Relaxed structures: P4/nmm ZrSiSe(001) on Fm-3m Al(100)

5 cells of ZrSiSe(001) on 8 of Al(100), with [2-10] along [001]; the film is strained by −1.4% and −1.4% in the plane and +2.1% along its normal. The learned potential PET-MAD placed the film on the substrate, for up to three pairs of terminations. DFT then relaxed up to 6 Å on each side of the interface, with the rest of the substrate held and the rest of the film rigid, and the same atoms of each slab alone.

The interface (48 Al, 20 Se, 20 Si and 20 Zr atoms), relaxed in r2SCAN+rVV10:
108
Lattice="5.6254 5.6254 0 -5.6254 5.6254 0 0 0 40.96" pbc="T T F"
Al 1.404 1.403 6.606
Al -1.409 4.216 6.606
Al 1.404 4.216 6.606
Al 4.217 4.216 6.606
Al -1.409 7.028 6.606
Al 1.404 7.028 6.606
Al 4.217 7.028 6.606
Al 1.404 9.841 6.606
Al -0.003 2.811 8.636
Al 2.81 2.811 8.636
Al -2.815 5.624 8.636
Al -0.002 5.624 8.636
Al 2.81 5.624 8.636
Al 5.623 5.624 8.636
Al -0.002 8.436 8.636
Al 2.81 8.436 8.636
Al -1.407 1.406 10.649
Al 1.406 1.406 10.649
Al -4.219 4.219 10.649
Al -1.407 4.219 10.649
Al 1.406 4.219 10.649
Al 4.219 4.219 10.649
Al -1.407 7.032 10.649
Al 1.406 7.032 10.649
Al -2.806 2.81 12.728
Al -0.006 2.805 12.733
Al -2.807 5.632 12.734
Al 0.004 5.619 12.726
Al 2.818 5.612 12.729
Al -2.811 8.435 12.727
Al 0.014 8.431 12.729
Al 0.007 11.242 12.743
Al 1.42 4.206 14.748
Al -1.409 7.02 14.747
Al 1.416 7.031 14.742
Al -4.203 4.223 14.755
Al -1.397 4.201 14.756
Al -4.221 7.022 14.762
Al 4.231 7.013 14.756
Al -1.386 9.832 14.751
Al 2.816 5.539 16.735
Al 0.004 5.65 16.685
Al -2.792 8.396 16.747
Al 2.846 8.386 16.745
Al 0.066 8.456 16.744
Al 0.002 0.007 16.835
Al -0.017 2.835 16.783
Al -2.804 5.621 16.791
Se -0.109 0.115 19.448
Se 0.996 3.474 19.434
Se -2.38 4.634 19.428
Se 2.153 6.863 19.437
Se -1.233 8.007 19.428
Zr -1.244 2.371 20.608
Zr 3.257 4.612 20.604
Zr -0.112 5.745 20.588
Zr -3.484 6.874 20.613
Zr 1.016 9.111 20.609
Si 0.448 1.802 22.735
Si -2.924 2.929 22.736
Si 2.701 2.929 22.736
Si -0.676 4.056 22.731
Si -4.049 5.18 22.735
Si 1.573 5.177 22.731
Si -1.797 6.305 22.732
Si 3.827 6.301 22.734
Si 0.452 7.426 22.732
Si -0.673 9.679 22.734
Zr -0.112 0.116 24.901
Zr 1.013 3.491 24.901
Zr -2.362 4.616 24.901
Zr 2.138 6.866 24.901
Zr -1.237 7.991 24.901
Se -1.237 2.366 25.971
Se 3.263 4.616 25.971
Se -0.112 5.741 25.971
Se -3.487 6.867 25.971
Se 1.013 9.117 25.971
Se -0.11 0.114 28.214
Se 1.016 3.49 28.214
Se -2.36 4.615 28.214
Se 2.141 6.865 28.214
Se -1.235 7.99 28.214
Zr -1.234 2.364 29.285
Zr 3.266 4.614 29.285
Zr -0.109 5.739 29.285
Zr -3.485 6.865 29.285
Zr 1.016 9.115 29.285
Si 0.452 1.799 31.445
Si -2.923 2.924 31.445
Si 2.703 2.925 31.444
Si -0.673 4.05 31.444
Si -4.048 5.175 31.444
Si 1.577 5.174 31.445
Si -1.798 6.299 31.445
Si 3.828 6.3 31.444
Si 0.452 7.425 31.444
Si -0.673 9.675 31.445
Zr -0.109 0.109 33.595
Zr 1.016 3.485 33.595
Zr -2.36 4.61 33.595
Zr 2.141 6.86 33.595
Zr -1.234 7.985 33.595
Se -1.234 2.36 34.755
Se 3.266 4.61 34.755
Se -0.109 5.735 34.755
Se -3.485 6.86 34.755
Se 1.016 9.11 34.755

The strained slab of P4/nmm ZrSiSe(001) alone (20 Se, 20 Si and 20 Zr atoms), relaxed in r2SCAN+rVV10:
60
Lattice="5.6254 5.6254 0 -5.6254 5.6254 0 0 0 28.8" pbc="T T F"
Se -0.082 0.09 6.741
Se 1.043 3.465 6.741
Se -2.332 4.59 6.741
Se 2.168 6.84 6.741
Se -1.207 7.965 6.741
Zr -1.207 2.34 7.89
Zr 3.293 4.59 7.89
Zr -0.082 5.715 7.89
Zr -3.457 6.84 7.89
Zr 1.043 9.09 7.89
Si 0.481 1.777 10.049
Si -2.894 2.902 10.049
Si 2.731 2.902 10.049
Si -0.644 4.027 10.049
Si -4.019 5.152 10.049
Si 1.606 5.152 10.049
Si -1.769 6.277 10.049
Si 3.856 6.277 10.049
Si 0.481 7.402 10.049
Si -0.644 9.652 10.049
Zr -0.081 0.089 12.21
Zr 1.044 3.464 12.21
Zr -2.331 4.589 12.21
Zr 2.169 6.839 12.21
Zr -1.206 7.964 12.21
Se -1.206 2.339 13.281
Se 3.294 4.589 13.281
Se -0.081 5.715 13.281
Se -3.456 6.84 13.281
Se 1.044 9.09 13.281
Se -0.079 0.088 15.523
Se 1.047 3.463 15.523
Se -2.329 4.588 15.523
Se 2.172 6.838 15.523
Se -1.204 7.963 15.523
Zr -1.203 2.337 16.594
Zr 3.297 4.588 16.594
Zr -0.078 5.713 16.594
Zr -3.454 6.838 16.594
Zr 1.047 9.088 16.594
Si 0.483 1.772 18.754
Si -2.892 2.897 18.754
Si 2.734 2.898 18.753
Si -0.642 4.023 18.753
Si -4.017 5.148 18.753
Si 1.608 5.147 18.754
Si -1.767 6.272 18.754
Si 3.859 6.273 18.753
Si 0.483 7.398 18.753
Si -0.642 9.648 18.754
Zr -0.078 0.082 20.904
Zr 1.047 3.458 20.904
Zr -2.329 4.583 20.904
Zr 2.172 6.833 20.904
Zr -1.204 7.958 20.904
Se -1.203 2.333 22.064
Se 3.297 4.583 22.064
Se -0.078 5.708 22.064
Se -3.453 6.833 22.064
Se 1.047 9.083 22.064
